Relaxed crystal structures

Cu2Ta2TeSe3 (P3m1), relaxed in r2SCAN:
{"group": "P3m1", "cell": {"a": 3.594, "c": 14.039}, "sites": [["Ta", "1b", "1/3", "2/3", 0], ["Se", "1c", "2/3", "1/3", 0.1183], ["Cu", "1b", "1/3", "2/3", 0.2078], ["Te", "1b", "1/3", "2/3", 0.3848], ["Ta", "1c", "2/3", "1/3", 0.514], ["Se", "1b", "1/3", "2/3", 0.632], ["Cu", "1c", "2/3", "1/3", 0.721], ["Se", "1c", "2/3", "1/3", 0.8863]]}

Li2Ta2TeSe3 (P3m1), relaxed in r2SCAN:
{"group": "P3m1", "cell": {"a": 3.561, "c": 13.954}, "sites": [["Ta", "1a", 0, 0, 0], ["Se", "1b", "1/3", "2/3", 0.1178], ["Li", "1a", 0, 0, 0.2371], ["Te", "1c", "2/3", "1/3", 0.386], ["Ta", "1a", 0, 0, 0.5189], ["Se", "1c", "2/3", "1/3", 0.636], ["Li", "1a", 0, 0, 0.7555], ["Se", "1b", "1/3", "2/3", 0.8828]]}

LiNbTeSe (P63mc), relaxed in r2SCAN:
{"group": "P6_3mc", "cell": {"a": 3.646, "c": 14.306}, "sites": [["Nb", "2a", 0, 0, 0], ["Se", "2b", "1/3", "2/3", 0.1132], ["Li", "2a", 0, 0, 0.2242], ["Te", "2b", "1/3", "2/3", 0.872]]}

IrTeSe (Pnma), relaxed in r2SCAN:
{"group": "Pnma", "cell": {"a": 21.997, "b": 3.918, "c": 6.306}, "sites": [["Ir", "4c", 0.0723, 0.25, 0.5601], ["Ir", "4c", 0.3086, 0.25, 0.5296], ["Te", "4c", 0.3679, 0.25, 0.8973], ["Se", "4c", 0.1211, 0.25, 0.92], ["Te", "4c", 0.2598, 0.25, 0.157], ["Se", "4c", 0.9899, 0.25, 0.2847]]}

PtIrTeSe3 (P2/m), relaxed in r2SCAN:
{"group": "P2/m", "cell": {"a": 11.521, "b": 3.837, "c": 6.255, "beta": 96.46}, "sites": [["Pt", "1a", 0, 0, 0], ["Pt", "1g", 0.5, 0, 0.5], ["Ir", "2n", 0.2269, 0.5, 0.5817], ["Te", "2m", 0.106, 0, 0.3994], ["Se", "2n", 0.1355, 0.5, 0.9226], ["Se", "2m", 0.3505, 0, 0.7605], ["Se", "2n", 0.3806, 0.5, 0.3257]]}

PtIrTeSe3 (Pm), relaxed in r2SCAN:
{"group": "Pm", "cell": {"a": 11.479, "b": 3.826, "c": 6.282, "beta": 97.31}, "sites": [["Ir", "1a", 0, 0, 0], ["Pt", "1a", 0.5004, 0, 0.4994], ["Ir", "1b", 0.2272, 0.5, 0.5769], ["Pt", "1b", 0.7726, 0.5, 0.4165], ["Te", "1a", 0.1075, 0, 0.3886], ["Te", "1a", 0.9022, 0, 0.6045], ["Se", "1b", 0.1336, 0.5, 0.9181], ["Se", "1b", 0.8689, 0.5, 0.0726], ["Se", "1a", 0.3524, 0, 0.7573], ["Se", "1a", 0.6476, 0, 0.2378], ["Se", "1b", 0.3801, 0.5, 0.3228], ["Se", "1b", 0.6205, 0.5, 0.6805]]}

PtIr2TeSe5 (Pnma), relaxed in r2SCAN:
{"group": "Pnma", "cell": {"a": 33.704, "b": 3.807, "c": 6.193}, "sites": [["Ir", "4c", 0.1379, 0.25, 0.7191], ["Ir", "4c", 0.2881, 0.25, 0.7088], ["Pt", "4c", 0.0454, 0.75, 0.5753], ["Se", "4c", 0.3239, 0.25, 0.073], ["Se", "4c", 0.1661, 0.25, 0.0933], ["Te", "4c", 0.258, 0.25, 0.3311], ["Se", "4c", 0.0862, 0.25, 0.4246], ["Se", "4c", 0.0962, 0.75, 0.8677], ["Se", "4c", 0.9957, 0.75, 0.274]]}

PtIrTeSe3 (Pnma), relaxed in r2SCAN:
{"group": "Pnma", "cell": {"a": 46.547, "b": 3.822, "c": 6.323}, "sites": [["Ir", "4c", 0.1651, 0.25, 0.8586], ["Ir", "4c", 0.2781, 0.25, 0.8278], ["Pt", "4c", 0.0979, 0.75, 0.7246], ["Pt", "4c", 0.0326, 0.25, 0.5758], ["Te", "4c", 0.3059, 0.25, 0.1955], ["Te", "4c", 0.2551, 0.25, 0.4561], ["Se", "4c", 0.188, 0.25, 0.2192], ["Se", "4c", 0.1271, 0.25, 0.5751], ["Se", "4c", 0.1348, 0.75, 1.013], ["Se", "4c", 0.0621, 0.75, 0.4292], ["Se", "4c", 0.0683, 0.25, 0.8729], ["Se", "4c", 0.997, 0.25, 0.2777]]}

Pt2IrTeSe5 (Pm), relaxed in r2SCAN:
{"group": "Pm", "cell": {"a": 17.839, "b": 3.787, "c": 6.292, "beta": 101}, "sites": [["Ir", "1a", 0, 0, 0], ["Ir", "1b", 0.149, 0.5, 0.6052], ["Pt", "1a", 0.3273, 0, 0.562], ["Pt", "1b", 0.5012, 0.5, 0.5027], ["Pt", "1a", 0.6749, 0, 0.4426], ["Pt", "1b", 0.8517, 0.5, 0.3894], ["Te", "1a", 0.0708, 0, 0.4006], ["Te", "1a", 0.9374, 0, 0.5926], ["Se", "1b", 0.0879, 0.5, 0.935], ["Se", "1a", 0.2307, 0, 0.8024], ["Se", "1b", 0.2487, 0.5, 0.3706], ["Se", "1b", 0.4074, 0.5, 0.7527], ["Se", "1a", 0.4221, 0, 0.3132], ["Se", "1a", 0.581, 0, 0.692], ["Se", "1b", 0.5955, 0.5, 0.2518], ["Se", "1b", 0.7534, 0.5, 0.6373], ["Se", "1a", 0.7695, 0, 0.1957], ["Se", "1b", 0.9139, 0.5, 0.0567]]}

Pt8Ir2Te3Se17 (Pm), relaxed in r2SCAN:
{"group": "Pm", "cell": {"a": 29.738, "b": 3.768, "c": 6.324, "beta": 92.97}, "sites": [["Ir", "1a", 0, 0, 0], ["Ir", "1b", 0.0877, 0.5, 0.5473], ["Pt", "1a", 0.1929, 0, 0.4318], ["Pt", "1b", 0.2953, 0.5, 0.2997], ["Pt", "1a", 0.3971, 0, 0.1625], ["Pt", "1b", 0.4989, 0.5, 0.0226], ["Pt", "1a", 0.6005, 0, 0.8805], ["Pt", "1b", 0.7019, 0.5, 0.7351], ["Pt", "1a", 0.8032, 0, 0.5809], ["Pt", "1b", 0.9112, 0.5, 0.4443], ["Te", "1a", 0.0413, 0, 0.3733], ["Te", "1a", 0.9629, 0, 0.6179], ["Te", "1a", 0.8581, 0, 0.265], ["Se", "1b", 0.052, 0.5, 0.9007], ["Se", "1a", 0.1361, 0, 0.7108], ["Se", "1b", 0.1462, 0.5, 0.2731], ["Se", "1b", 0.2405, 0.5, 0.5887], ["Se", "1a", 0.248, 0, 0.1444], ["Se", "1a", 0.343, 0, 0.4538], ["Se", "1b", 0.3497, 0.5, 1.0086], ["Se", "1b", 0.4451, 0.5, 0.3153], ["Se", "1a", 0.4512, 0, 0.87], ["Se", "1a", 0.547, 0, 0.1743], ["Se", "1b", 0.5526, 0.5, 0.7288], ["Se", "1b", 0.6487, 0.5, 0.0311], ["Se", "1a", 0.6539, 0, 0.5856], ["Se", "1a", 0.7505, 0, 0.8845], ["Se", "1b", 0.7542, 0.5, 0.4368], ["Se", "1b", 0.8523, 0.5, 0.7285], ["Se", "1b", 0.9489, 0.5, 0.089]]}

Pt2IrTeSe5 (Pnma), relaxed in r2SCAN:
{"group": "Pnma", "cell": {"a": 70.848, "b": 3.786, "c": 6.334}, "sites": [["Ir", "4c", 0.1939, 0.25, 0.1869], ["Ir", "4c", 0.2686, 0.25, 0.1556], ["Pt", "4c", 0.0213, 0.25, 0.5808], ["Pt", "4c", 0.064, 0.75, 0.7415], ["Pt", "4c", 0.1067, 0.25, 0.8996], ["Pt", "4c", 0.1497, 0.75, 0.0518], ["Te", "4c", 0.2868, 0.25, 0.5233], ["Te", "4c", 0.2535, 0.25, 0.7842], ["Se", "4c", 0.9985, 0.25, 0.2773], ["Se", "4c", 0.0412, 0.75, 0.4386], ["Se", "4c", 0.0838, 0.25, 0.5981], ["Se", "4c", 0.1264, 0.75, 0.7546], ["Se", "4c", 0.1691, 0.25, 0.9027], ["Se", "4c", 0.0441, 0.25, 0.884], ["Se", "4c", 0.087, 0.75, 0.0435], ["Se", "4c", 0.13, 0.25, 0.1991], ["Se", "4c", 0.1739, 0.75, 0.341], ["Se", "4c", 0.2089, 0.25, 0.5474]]}

Pt2IrTeSe5 (Cm), relaxed in r2SCAN:
{"group": "Cm", "cell": {"a": 6.574, "b": 11.371, "c": 5.22, "beta": 89.53}, "sites": [["Ir", "2a", 0, 0, 0], ["Pt", "4b", 0.0058, 0.3314, -0.0019], ["Te", "2a", 0.3311, 0, 0.272], ["Se", "4b", 0.3365, 0.3349, 0.2389], ["Se", "2a", 0.6717, 0, 0.7574], ["Se", "4b", 0.6733, 0.3384, 0.7557]]}

Pt2IrTeSe5 (P2/m), relaxed in r2SCAN:
{"group": "P2/m", "cell": {"a": 17.873, "b": 3.795, "c": 6.265, "beta": 100.29}, "sites": [["Pt", "1a", 0, 0, 0], ["Ir", "2n", 0.1487, 0.5, 0.6109], ["Pt", "2m", 0.3266, 0, 0.5622], ["Pt", "1h", 0.5, 0.5, 0.5], ["Te", "2m", 0.069, 0, 0.4124], ["Se", "2n", 0.0892, 0.5, 0.9403], ["Se", "2m", 0.2298, 0, 0.8062], ["Se", "2n", 0.2484, 0.5, 0.373], ["Se", "2n", 0.4055, 0.5, 0.7521], ["Se", "2m", 0.4214, 0, 0.3116]]}
